Relaxed structures: amorphous B61Si39 oxynitride with 11% N

A learned potential made each cell by melting and quenching, and DFT then relaxed it at 0 K.

A cell of the glass, with its volume free (B23N7O54Si15), relaxed in r2SCAN+rVV10:
99
Lattice="10.9624 0 0 0 10.9624 0 0 0 10.9624" pbc="T T T"
B 0.831 1.783 0.146
N 1.499 6.054 0.148
O 4.973 8.882 0.142
O 2.709 9.647 0.196
B 0.358 6.595 0.285
O 7.693 7.744 0.342
N 10.136 7.253 0.535
Si 5.634 1.737 0.624
Si 1.192 10.076 0.551
Si 3.056 3.135 0.69
O 3.443 4.677 0.723
B 2.779 5.882 0.666
O 5.395 0.14 0.775
B 5.619 9.805 0.835
N 1.203 0.745 1.123
O 3.49 6.939 1.218
B 7.898 8.646 1.265
B 10.237 8.377 1.394
N 0.572 9 1.774
O 9.092 9.043 1.777
O 6.734 9.411 1.784
O 5.893 2.334 2.072
O 2.843 2.572 2.212
Si 2.073 1.187 2.57
Si 4.088 7.047 2.708
O 6.602 4.448 2.805
O 3.131 0.009 2.872
O 5.617 6.588 2.907
B 6.074 3.231 3.064
B 6.67 5.762 3.148
O 4.086 8.607 3.087
B 0.936 9.014 3.087
B 6.746 10.039 3.119
O 5.615 10.61 3.528
O 3.083 6.257 3.678
O 7.804 6.312 3.684
O 7.866 10.001 3.842
Si 4.092 10.051 3.755
O 1.221 1.321 3.925
O 9.974 4.838 4.127
O 5.78 2.816 4.34
N 1.259 8.978 4.332
O 1.368 4.441 4.384
B 0.051 4.054 4.521
Si 9.096 6.094 4.636
O 9.996 7.434 4.554
O 8.027 1.477 4.854
Si 2.297 5.647 4.929
O 10.794 2.824 5.048
B 0.88 1.913 5.11
Si 8.194 10.864 5.196
Si 0.388 7.953 5.321
O 3.887 10.08 5.336
Si 6.901 2.506 5.456
O 1.303 6.663 5.713
O 9.671 10.431 5.668
O 7.597 3.894 5.824
O 3.429 5.125 5.961
O 8.68 5.912 6.204
N 1.5 1.707 6.39
B 3.269 9.579 6.442
O 7.14 10.531 6.397
O 6.226 1.756 6.731
B 7.904 4.897 6.711
O 10.908 8.687 6.713
B 10.146 9.807 6.81
O 3.543 8.313 6.886
B 6.666 0.558 7.232
O 2.436 10.371 7.165
B 2.091 0.706 7.276
Si 3.485 4.986 7.569
Si 1.432 2.663 7.863
O 2.265 4.019 7.989
O 4.89 4.327 8.008
N 7.373 4.904 8.023
O 9.854 10.355 8.026
B 3.461 7.761 8.151
O 3.345 6.415 8.305
O 10.899 2.949 8.384
O 2.155 1.328 8.536
O 6.711 0.382 8.58
B 6.052 4.707 8.586
O 8.819 2.021 8.915
O 3.549 8.549 9.247
B 10.125 2.245 9.251
B 7.593 5.448 9.37
O 9.168 8.245 9.48
Si 9.695 9.743 9.53
Si 7.781 0.999 9.633
O 6.289 5.162 9.891
O 8.655 5.976 9.957
O 0.172 9.885 10.28
O 8.578 10.703 10.279
O 10.61 1.699 10.419
B 8.89 7.261 10.52
B 3.703 8.99 10.505
O 6.965 1.882 10.705
O 4.292 2.35 10.945
O 1.645 2.861 10.884

A cell of the glass, with its volume free (B23N7O54Si15), relaxed in r2SCAN+rVV10:
99
Lattice="10.8817 0 0 0 10.8817 0 0 0 10.8817" pbc="T T T"
N 8.436 7.69 0.175
O 4.678 2.565 0.304
Si 3.772 3.914 0.335
B 7.267 6.993 0.336
O 2.029 10.584 0.296
O 7.572 4.161 0.457
B 1.907 9.247 0.594
O 1.726 1.971 0.721
B 2.226 0.771 1.13
B 7.059 4.894 1.51
O 6.968 6.225 1.484
O 2.482 8.782 1.768
O 3.28 4.007 1.871
O 2.873 0.683 2.308
O 2.801 6.234 2.264
B 2.456 4.924 2.432
O 0.439 7.349 2.477
O 9.824 0.939 2.596
B 9.141 2.148 2.593
O 7.791 2.154 2.55
O 6.619 4.256 2.654
Si 2.041 7.571 2.729
O 9.833 3.34 2.774
O 1.315 4.609 3.115
B 7.033 3.104 3.217
B 10.291 7.605 3.216
O 4.983 0.269 3.268
B 3.591 0.317 3.38
Si 0.284 3.532 3.707
O 7.378 9.699 3.675
Si 10.839 0.787 3.849
O 0.975 2.066 3.829
O 0.761 10.27 3.879
N 9.412 7.825 4.102
Si 5.882 10.126 4.14
O 5.007 8.727 4.194
O 2.314 7.793 4.322
O 6.685 2.816 4.509
B 5.508 7.478 4.529
O 6.838 7.256 4.601
Si 7.991 8.436 4.586
N 3.001 10.843 4.671
O 4.599 6.529 4.915
B 1.714 10.242 4.901
O 9.995 0.981 5.215
O 10.64 3.986 5.165
Si 3.128 6.959 5.478
B 6.682 3.441 5.714
O 2.287 5.631 5.823
N 6.141 10.638 5.789
B 3.546 0.442 5.929
O 7.557 4.446 6.011
O 3.542 1.763 6.187
N 8.069 9.123 6.209
O 1.381 9.852 6.161
B 7.535 10.492 6.264
O 5.852 2.994 6.696
B 5.261 9.954 6.676
Si 9.735 1.024 6.806
Si 10.607 3.992 6.774
B 2.371 4.667 6.794
O 8.137 0.652 6.881
O 3.307 7.789 6.859
O 4.015 10.407 6.884
Si 4.358 2.755 7.187
O 3.576 4.155 7.171
O 1.226 4.204 7.347
O 9.662 5.204 7.31
Si 8.038 5.205 7.364
O 7.479 6.716 7.384
O 5.658 8.731 7.376
B 0.73 9.894 7.365
N 10.061 2.533 7.525
Si 7.414 8.3 7.545
O 10.613 10.802 7.588
Si 4.226 7.955 8.177
O 1.153 9.085 8.376
O 4.454 2.054 8.64
O 7.519 4.469 8.707
O 4.527 6.469 8.726
B 10.335 2.588 8.993
O 7.744 8.894 8.969
O 9.995 8.712 9.426
N 3.918 8.993 9.423
O 0.702 2.349 9.46
B 0.441 8.764 9.525
O 6.882 2.148 9.773
O 9.374 2.946 9.89
Si 7.836 3.461 9.934
B 5.163 6.17 9.932
B 8.731 8.396 9.926
B 4.557 10.012 9.865
Si 5.34 1.773 9.957
O 6.233 6.916 10.234
O 5.2 0.169 10.297
O 2.455 3.732 10.253
B 1.594 2.673 10.432
O 4.676 5.135 10.696
O 1.147 8.462 10.683

A cell of the glass, with its volume free (B24N6O57Si15), relaxed in r2SCAN+rVV10:
102
Lattice="11.0348 0 0 0 11.0348 0 0 0 11.0348" pbc="T T T"
O 1.46 6.469 0.108
Si 8.996 10.117 0.115
Si 3.408 10.712 0.082
O 5.03 10.757 0.075
B 8.558 1.807 0.291
Si 5.501 4.836 0.482
N 7.444 9.496 0.591
O 8.452 2.967 0.844
O 2.851 9.389 0.801
O 2.9 0.978 0.905
O 6.918 5.058 1.254
B 1.818 6.576 1.413
O 9.973 10.008 1.439
Si 2.785 4.187 1.609
O 4.327 4.785 1.584
Si 7.768 3.921 1.98
B 7.252 9.158 1.971
B 2.46 1.437 2.128
B 2.862 8.926 2.085
N 2.301 7.639 2.278
O 2.646 2.769 2.386
N 1.947 5.454 2.364
O 6.065 8.747 2.517
B 9.48 9.938 2.698
O 9.002 4.519 2.824
O 6.781 2.99 2.872
O 8.266 9.331 2.919
O 1.862 0.637 3.09
O 3.399 9.673 3.13
B 2.526 6.528 3.188
O 9.762 2.126 3.612
O 10.124 10.541 3.753
B 6.071 8.977 3.896
B 6.193 2.997 4.112
Si 9.57 3.666 4.085
Si 2.556 10.63 4.149
O 5.775 10.238 4.329
O 3.065 6.552 4.43
Si 9.538 0.798 4.526
O 5.683 1.837 4.6
O 7.957 0.588 4.741
O 10.935 4.232 4.668
O 6.437 7.972 4.742
O 6.191 4.121 4.928
Si 6.383 0.476 5.095
O 1.773 9.526 5.088
O 3.266 0.575 5.239
O 8.485 3.735 5.265
B 2.24 6.406 5.528
B 0.254 5.174 5.582
B 7.292 4.221 5.727
O 8.373 7.113 5.696
O 1.608 5.232 5.787
B 7.316 7.992 5.796
O 10.239 1.058 5.96
B 2.266 8.789 6.144
O 10.416 6.029 6.179
O 1.955 7.475 6.29
B 2.934 1.097 6.469
B 9.399 6.847 6.573
O 6.26 0.257 6.701
O 3.642 2.166 6.917
O 7.157 8.818 6.873
O 7.268 4.634 7.033
O 3.011 9.296 7.195
O 1.97 0.547 7.298
Si 9.53 1.134 7.423
O 8.46 2.333 7.52
Si 7.177 10.275 7.579
O 8.719 10.783 7.615
O 9.415 7.411 7.81
Si 8.135 3.785 8.132
B 3.865 2.541 8.218
Si 2.173 10.249 8.203
O 10.669 1.435 8.506
O 5.198 2.73 8.496
O 0.754 9.448 8.484
O 9.493 4.518 8.573
O 2.866 2.686 9.122
O 6.636 10.214 9.086
O 7.199 3.583 9.431
B 10.289 5.272 9.392
Si 9.042 7.569 9.372
O 0.572 4.942 9.488
B 10.904 9.761 9.485
B 5.89 3.21 9.555
O 7.45 7.297 9.624
O 2.952 10.654 9.557
B 0.245 1.152 9.683
N 9.679 9.1 9.902
B 2.004 2.929 10.147
O 9.798 6.329 10.112
B 6.163 7.162 10.103
O 0.212 10.914 10.201
O 5.405 8.271 10.338
O 0.924 2.12 10.358
O 5.547 5.959 10.355
Si 6.127 9.719 10.538
B 1.402 5.209 10.56
N 8.713 0.688 10.733
O 5.328 3.389 10.786
N 2.17 4.098 11.033

A cell of the glass, with its volume free (B23N7O54Si15), relaxed in r2SCAN+rVV10:
99
Lattice="11.1104 0 0 0 11.1104 0 0 0 11.1104" pbc="T T T"
Si 0.333 0.483 0.149
O 6.562 1.909 0.19
N 1.981 0.079 0.334
O 5.628 5.228 0.333
O 2.319 8.463 0.256
B 4.313 4.722 0.43
Si 7.982 1.569 0.87
B 10.262 4.901 1.095
O 8.85 7.647 1.165
Si 2.441 9.781 1.217
O 10.913 3.709 1.256
O 10.99 1.351 1.422
O 3.709 4.194 1.504
O 7.87 0.183 1.712
O 3.938 9.864 1.832
B 0.268 2.576 1.875
O 8.243 2.735 1.983
N 10.493 5.996 2.015
B 9.885 7.31 1.998
O 1.375 9.566 2.392
O 1.18 2.586 2.887
O 10.26 8.227 2.939
B 4.597 10.439 2.877
O 5.959 10.464 2.857
B 7.255 10.849 2.871
Si 4.037 4.753 3.013
B 0.442 5.799 3.024
O 3.904 6.366 3.002
O 1.528 6.619 2.995
B 8.26 2.527 3.349
Si 0.192 9.35 3.435
O 5.52 4.314 3.481
B 2.767 6.969 3.479
O 10.565 10.756 3.616
O 9.363 1.951 3.937
O 3.893 10.971 3.939
B 5.861 3.099 4.006
O 2.927 4.197 4.037
O 0.356 4.79 3.952
O 7.962 10.826 4.049
O 7.178 2.757 4.135
Si 1.437 3.584 4.13
O 4.875 2.223 4.344
Si 9.411 0.395 4.423
O 2.898 7.911 4.441
O 0.777 8.937 4.892
Si 4.326 0.912 5.103
B 1.92 8.351 5.315
O 1.295 2.789 5.512
O 5.55 0.33 5.985
O 9.769 0.263 5.993
O 3.042 1.222 6.055
B 1.872 1.888 6.367
O 2.125 8.153 6.642
B 6.262 10.602 6.77
O 3.741 6.108 6.852
B 4.363 4.984 6.993
O 7.566 10.713 7.038
N 5.02 3.893 7.056
N 1.126 5.702 7.291
Si 9.049 0.091 7.43
O 5.557 9.588 7.45
O 1.15 1.672 7.516
O 6.953 2.513 7.544
Si 2.363 6.789 7.482
B 5.72 3.048 7.911
B 0.124 5.266 7.947
N 9.046 1.529 8.364
B 8.024 2.521 8.374
O 9.755 10.107 8.401
O 10.221 4.772 8.576
Si 4.927 10.077 8.831
B 1.248 1.469 8.859
O 2.656 7.206 9.012
O 7.986 6.055 9.105
O 5.223 2.679 9.153
O 0.879 9.064 9.213
O 8.117 3.511 9.345
O 5.86 0.14 9.419
O 2.492 1.435 9.436
O 5.673 6.535 9.369
N 3.514 9.777 9.423
B 9.787 1.488 9.617
Si 8.938 4.855 9.592
B 7.006 6.83 9.651
Si 2.368 8.628 9.736
Si 10.49 9.391 9.66
N 0.104 1.328 9.75
O 9.658 8.068 10.074
Si 5.442 1.512 10.238
B 5.073 5.699 10.231
O 3.808 5.094 10.285
O 7.323 7.84 10.498
B 2.879 0.852 10.626
O 9.068 1.468 10.803
B 8.641 7.868 10.969
O 4.122 1.184 11.098
O 9.453 5.077 11.094
O 10.529 10.251 11.058

A cell of the glass, with its volume free (B23N7O54Si15), relaxed in r2SCAN+rVV10:
99
Lattice="10.8082 0 0 0 10.8082 0 0 0 10.8082" pbc="T T T"
B 0.884 3.831 0.061
O 9.671 6.933 0.143
O 4.418 0.032 0.303
O 5.55 5.989 0.367
Si 1.238 8.718 0.477
O 9.4 1.533 0.639
O 10.443 3.941 0.592
O 1.95 4.526 0.582
Si 8.371 0.266 0.714
O 2.755 9.266 0.698
B 3.239 10.52 0.926
O 5.706 2.216 0.955
O 9.16 9.775 1.186
Si 9.466 2.948 1.402
B 9.557 6.428 1.412
O 8.011 3.677 1.478
O 2.538 0.567 1.721
B 2.667 4.086 1.667
O 7.292 0.689 1.852
Si 5.003 5.781 1.867
O 8.312 6.214 1.918
B 6.423 1.725 2.017
O 3.844 4.673 1.974
N 0.377 8.722 1.975
B 9.847 9.239 2.21
O 10.639 6.199 2.256
O 2.168 3.047 2.406
Si 7.719 4.863 2.573
O 4.566 7.179 2.561
O 6.169 5.151 2.823
Si 2.527 1.57 3.003
O 9.955 2.815 2.958
O 2.279 6.967 3.002
Si 0.724 7.357 2.973
O 6.265 2.274 3.267
B 3.485 7.567 3.301
O 9.192 9.109 3.433
O 4.052 1.565 3.561
B 5.048 2.434 3.876
O 8.516 4.472 3.935
B 9.596 3.626 4.011
N 1.448 1.07 4.161
O 3.608 8.558 4.237
O 0.238 7.706 4.483
B 0.654 0.24 4.712
O 4.833 3.397 4.805
Si 9.919 8.806 4.859
O 10.327 3.633 5.151
O 4.114 5.604 5.243
O 10.574 10.265 5.268
B 5.095 4.591 5.358
B 3.521 9.077 5.49
O 6.175 4.851 6.124
O 9.019 8.303 6.107
O 2.3 9.356 6.072
O 4.641 9.423 6.203
B 0.19 3.31 6.261
B 3.331 5.702 6.338
O 2.29 6.581 6.422
N 1.297 4.111 6.736
O 10.53 6.386 6.773
O 6.241 7.499 6.759
O 10.535 2.237 7.037
Si 1.099 5.751 7.215
Si 6.534 5.962 7.246
Si 9.199 7.135 7.25
O 8.137 5.916 7.314
Si 5.674 8.911 7.331
B 2.554 3.717 7.364
B 1.982 9.404 7.396
B 9.376 1.813 7.468
N 3.551 4.782 7.505
O 6.743 10.044 7.708
O 2.709 2.433 7.818
O 0.91 10.137 7.841
N 8.261 1.434 7.943
O 2.634 8.726 8.397
B 4.203 5.593 8.591
Si 7.146 0.471 8.701
N 5.657 5.68 8.726
O 4.948 8.504 8.735
O 1.119 5.858 8.846
O 9.255 7.714 8.765
B 3.705 7.976 8.849
O 5.797 1.267 9.197
B 1.058 10.377 9.202
Si 2.336 2.094 9.348
N 3.409 6.625 9.275
O 1.901 0.571 9.585
B 1.991 6.544 9.651
O 1.082 3.008 9.805
B 8.772 7.12 9.923
B 6.23 6.155 9.997
O 7.477 6.717 10.004
O 7.753 10.687 10.097
O 3.646 2.398 10.244
O 0.477 9.609 10.156
Si 4.938 1.465 10.554
O 1.517 7.23 10.722

A cell of the glass, with its volume free (B25N7O57Si15), relaxed in r2SCAN+rVV10:
104
Lattice="11.1366 0 0 0 11.1366 0 0 0 11.1366" pbc="T T T"
Si 8.572 0.935 0.135
O 5.218 7.893 0.11
O 0.597 5.902 0.652
O 4.086 2.041 0.845
O 9.894 8.926 0.833
O 9.28 2.065 1.029
O 7.517 0.125 1.098
B 5.236 2.797 1.103
O 2.084 3.974 1.053
O 5.209 4.164 1.088
B 0.868 4.669 1.169
O 6.376 2.144 1.447
O 7.245 5.988 1.435
B 4.767 7.777 1.425
B 1.294 2.888 1.569
B 6.624 0.837 1.828
N 1.805 1.584 1.794
N 0.086 3.631 1.82
B 3.24 1.881 1.887
O 4.132 8.88 1.921
B 10.645 9.299 1.901
O 0.074 10.548 1.945
Si 5.864 5.354 1.983
B 8.45 5.732 2.033
O 4.867 6.62 2.133
Si 9.665 3.114 2.194
O 8.756 4.426 2.234
O 9.213 6.787 2.417
Si 1.277 0.187 2.681
O 2.608 10.408 2.743
O 6.063 0.289 2.945
O 10.889 8.396 2.906
B 3.268 9.222 2.912
O 3.757 2.193 3.128
B 10.305 7.167 3.134
O 6.176 4.768 3.477
O 9.559 2.366 3.625
O 3.093 8.437 4.017
B 5.722 0.969 4.08
O 10.863 6.367 4.092
O 0.811 0.508 4.209
O 6.26 2.208 4.324
B 3.213 2.763 4.274
Si 5.729 3.713 4.589
O 2.037 2.422 4.839
N 4.037 3.706 4.911
O 4.883 0.346 4.969
B 1.507 1.2 5.172
Si 9.366 2.367 5.231
B 10.581 5.965 5.362
Si 2.782 8.682 5.583
O 8.89 0.883 5.69
O 8.303 3.487 5.656
B 4.99 10.421 5.818
O 0.215 4.985 5.911
O 1.311 9.282 5.862
O 10.758 2.673 6.02
O 9.628 6.597 6.094
O 3.887 9.713 6.178
N 5.98 4.171 6.272
O 6.21 10.031 6.303
O 1.763 0.677 6.404
O 2.92 7.305 6.414
B 0.303 3.765 6.493
Si 4.281 3.752 6.606
B 9.304 11.078 6.6
B 6.363 5.58 6.679
O 5.463 6.601 6.652
B 7.56 3.913 6.801
Si 0.989 10.472 6.932
O 10.589 10.877 6.919
N 7.69 5.433 7.051
B 8.68 6.475 7.072
B 7.032 10.706 7.143
O 8.353 10.331 7.23
O 4.043 2.301 7.27
Si 3.999 6.577 7.366
O 1.104 3.585 7.582
N 3.52 4.936 7.573
O 6.535 0.586 7.892
O 7.54 3.056 7.936
O 8.568 7.424 8.044
O 10.723 8.471 8.14
Si 2.216 4.292 8.521
N 1.528 9.892 8.497
B 9.447 8.272 8.636
Si 6.845 1.902 8.802
O 4.177 7.341 8.771
Si 3.861 1.95 8.868
B 0.685 8.769 8.908
O 3.251 0.472 9.027
B 2.75 10.338 9.187
O 2.831 3.085 9.43
O 1.525 5.481 9.368
O 5.367 2.207 9.46
O 9.062 8.846 9.801
O 7.852 1.608 10.013
O 0.849 7.985 10.031
O 3.422 9.489 10.027
Si 3.957 7.975 10.232
Si 1.446 6.577 10.559
O 9.596 10.953 10.73
B 9.526 9.589 10.835
O 2.919 6.997 11.042
